Relaxed structures from a DFT study of a 3-layer stack of WSi2N4 in AbBcBbA BcCaCcB CbBaBbC stacking; sites lettered from the bottom, anions in capitals

They can include metastable forms, forms that only their symmetry keeps from distorting, and reference structures, such as a clean host or a free molecule. Many lattices were held, and may come from another functional.

A free-standing sheet (12 N, 6 Si and 3 W atoms), relaxed in r2SCAN+rVV10:
21
Lattice="2.5073 -1.4476 0 2.5073 1.4476 0 0 0 42" pbc="T T F"
N 0 0 7.602
Si 1.672 0 8.094
N 1.672 0 9.828
W 3.343 0 11.083
N 1.672 0 12.339
Si 1.672 0 14.072
N 0 0 14.561
N 1.672 0 17.555
Si 3.343 0 18.045
N 3.343 0 19.779
W 0 0 21.034
N 3.343 0 22.289
Si 3.343 0 24.023
N 1.672 0 24.51
N 3.343 0 27.407
Si 1.672 0 27.894
N 1.672 0 29.628
W 0 0 30.883
N 1.672 0 32.139
Si 1.672 0 33.873
N 3.343 0 34.364

A free-standing sheet (12 N, 6 Si and 3 W atoms), relaxed in rev-vdW-DF2:
21
Lattice="2.5192 -1.4544 0 2.5192 1.4544 0 0 0 42" pbc="T T F"
N 0 0 7.547
Si 1.679 0 8.045
N 1.679 0 9.789
W 3.359 0 11.045
N 1.679 0 12.301
Si 1.679 0 14.046
N 0 0 14.542
N 1.679 0 17.539
Si 3.359 0 18.036
N 3.359 0 19.781
W 0 0 21.036
N 3.359 0 22.292
Si 3.359 0 24.037
N 1.679 0 24.532
N 3.359 0 27.423
Si 1.679 0 27.918
N 1.679 0 29.663
W 0 0 30.918
N 1.679 0 32.174
Si 1.679 0 33.919
N 3.359 0 34.417

A free-standing sheet (12 N, 6 Si and 3 W atoms), relaxed in optB86b-vdW:
21
Lattice="2.5187 -1.4542 0 2.5187 1.4542 0 0 0 42" pbc="T T F"
N 0 0 7.544
Si 1.679 0 8.044
N 1.679 0 9.789
W 3.358 0 11.045
N 1.679 0 12.301
Si 1.679 0 14.046
N 0 0 14.545
N 1.679 0 17.535
Si 3.358 0 18.035
N 3.358 0 19.78
W 0 0 21.036
N 3.358 0 22.292
Si 3.358 0 24.037
N 1.679 0 24.535
N 3.358 0 27.42
Si 1.679 0 27.918
N 1.679 0 29.663
W 0 0 30.919
N 1.679 0 32.175
Si 1.679 0 33.92
N 3.358 0 34.42

A free-standing sheet (12 N, 6 Si and 3 W atoms), relaxed in LDA:
21
Lattice="2.4984 -1.4425 0 2.4984 1.4425 0 0 0 42" pbc="T T F"
N 0 0 7.658
Si 1.666 0 8.149
N 1.666 0 9.881
W 3.331 0 11.123
N 1.666 0 12.365
Si 1.666 0 14.097
N 0 0 14.586
N 1.666 0 17.587
Si 3.331 0 18.078
N 3.331 0 19.81
W 0 0 21.051
N 3.331 0 22.293
Si 3.331 0 24.026
N 1.666 0 24.513
N 3.331 0 27.364
Si 1.666 0 27.851
N 1.666 0 29.584
W 0 0 30.826
N 1.666 0 32.067
Si 1.666 0 33.8
N 3.331 0 34.291
